Relaxed point defects in La3Ni2Cu3 (Cmcm)

Each is one defect in a periodic cell, named by the atoms that it adds and removes. Nearby atoms may have rearranged, and its site needn't be the most stable one. Unless it was free, the lattice is the bulk crystal's, which may come from another functional.

One interstitial S atom (Cu30La30Ni20S), relaxed in r2SCAN with the lattice free:
81
Lattice="0 10.6745 0 -10.1005 -5.3372 0 0 0 15.8517" pbc="T T T"
Cu -8.072 0.902 0.858
Cu -4.02 0.902 0.855
Cu -0.019 0.877 0.896
Cu -6.025 6.215 0.896
Cu -2.024 6.24 0.855
La -6.04 -1.407 1.415
La -8.072 3.896 1.422
La -4.035 3.911 1.409
La -0.005 3.931 1.415
La -2.01 9.249 1.409
Ni -8.072 -3.532 1.92
Ni -6.044 1.82 1.88
Ni -2.02 1.846 1.886
Ni -4.024 7.183 1.886
Ni 0 7.157 1.88
La -10.095 -4.291 3.952
Cu -8.072 -2.085 3.952
Cu -4.031 -2.093 3.952
La -8.072 1.045 3.952
La -4.024 1.043 3.952
Cu -10.098 3.225 3.952
Cu -6.046 3.225 3.952
Cu -2.014 3.244 3.952
La -6.05 6.383 3.952
La -2.02 6.381 3.952
Ni -8.072 -3.532 5.984
Ni -6.044 1.82 6.025
Ni -2.02 1.846 6.018
Ni -4.024 7.183 6.018
Ni 0 7.157 6.025
La -6.04 -1.407 6.489
La -8.072 3.896 6.483
La -4.035 3.911 6.495
La -0.005 3.931 6.489
La -2.01 9.249 6.495
Cu -8.072 0.902 7.047
Cu -4.02 0.902 7.049
Cu -0.019 0.877 7.008
Cu -6.025 6.215 7.008
Cu -2.024 6.24 7.049
Cu -8.072 -0.863 8.765
Cu -4 -0.872 8.759
Cu -10.085 4.433 8.753
Cu -6.06 4.433 8.753
Cu -2.044 4.465 8.759
La -8.072 -3.871 9.137
La -10.095 1.417 9.313
La -6.049 1.417 9.313
La -2.005 1.45 9.317
La -4.039 6.788 9.317
Ni -8.072 3.374 9.725
Ni -6.026 -1.759 9.759
Ni -4.034 3.499 9.785
Ni -0.018 3.578 9.759
Ni -2.01 8.837 9.785
La -8.072 -1.125 11.878
La -4.048 -1.017 11.878
Cu -8.072 2.073 11.878
Cu -4.004 2.131 11.878
Cu -0.099 2.126 11.878
La -10.086 4.258 11.878
La -6.059 4.258 11.878
La -1.996 4.32 11.878
S -8.072 6.362 11.878
Cu -5.945 7.463 11.878
Cu -2.041 7.469 11.878
Ni -6.026 -1.759 13.997
Ni -8.072 3.373 14.031
Ni -4.034 3.499 13.971
Ni -0.018 3.578 13.997
Ni -2.01 8.837 13.971
La -10.095 1.417 14.443
La -6.049 1.417 14.443
La -2.005 1.45 14.439
La -4.039 6.788 14.439
La -8.072 -3.871 14.619
Cu -8.072 -0.863 14.991
Cu -4 -0.872 14.997
Cu -10.085 4.433 15.003
Cu -6.06 4.433 15.003
Cu -2.044 4.465 14.997
